Crystal record: Cs2NiPdCoS4 (C2/m)

Cs2NiPdCoS4 was built from Cs2Pd2CoS4 (Fmmm; itself a constructed crystal) by replacing 50% of the Pd by Ni in an ordered pattern.

How was it computed?
HSE06: hybrid DFT (our DFT code), gave the structure
r2SCAN: meta-GGA DFT (our DFT code), relaxed for itself

Computing times, on virtual CPUs of a shared AMD EPYC server
Method | k-points | One run
HSE06 (our DFT code) | 4×4×4 | 1.8 min on 4 CPUs
r2SCAN (our DFT code) | 6×6×6 | 2.1 min on 2 CPUs
r2SCAN+rVV10 (our DFT code) | 6×6×6 | 74 s on 2 CPUs
r2SCAN0 (our DFT code) | 3×3×3 | 1.9 min on 2 CPUs
One run is the wall time to compute the 9-atom cell from scratch, at fixed geometry with those k-points, plus any analysis of its bands, orbitals and charges, which differs between methods. Semilocal runs correct the energies, forces and stresses of HSE06 (our DFT code) and r2SCAN0 (our DFT code) for a coarse k-mesh, and a single run's time leaves them out.

The formation energy's elemental references include the S8 molecule. Bulk Cs2NiPdCoS4 was computed with parallel spins. At its relaxed geometry under PBEsol, the lower of two antiparallel starts ends within 15 meV per magnetic atom, so the true order is left open. That test may not hold for HSE06, which finds much larger moments.

Where are the atoms?
The crystal is monoclinic (C2/m). Its primitive cell in fractional coordinates:
a, b, c = 9.066, 8.114, 5.884 Å; α, β, γ = 78.97°, 61.45°, 40.35°
S 0.2504 0.9439 0.0823
S 0.7496 0.0561 0.9177
S 0.9439 0.2504 0.7234
S 0.0561 0.7496 0.2766
Co 0 0 0
Ni 0 0 0.5
Pd 0.5 0.5 0
Cs 0.3373 0.3373 0.6627
Cs 0.6627 0.6627 0.3373

What does the calculation predict?
Band gap (eV): HSE06 gives 2.25, r2SCAN gives 0.67
Formation energy (eV/atom): HSE06 gives −0.952, r2SCAN gives −0.887
Spin moment per atom (μB): HSE06 gives 0.11, r2SCAN gives 0.11
Volume per atom (Å³): HSE06 gives 26.06, r2SCAN gives 25.44

r2SCAN0 typically makes a semiconductor's gap 0.7 eV too wide. The hybrid r2SCAN0 in our DFT code disagrees on the band gap, giving 3.22 eV. LDA+U in the program VASP disagrees on the band gap, giving 0.00 eV. PBEsol+DMFT in the program w2dynamics has no result, as it moved more charge than its fixed density allows.

What is known of its stability?
At 0 K, HSE06 finds no imaginary vibration at the zone centre.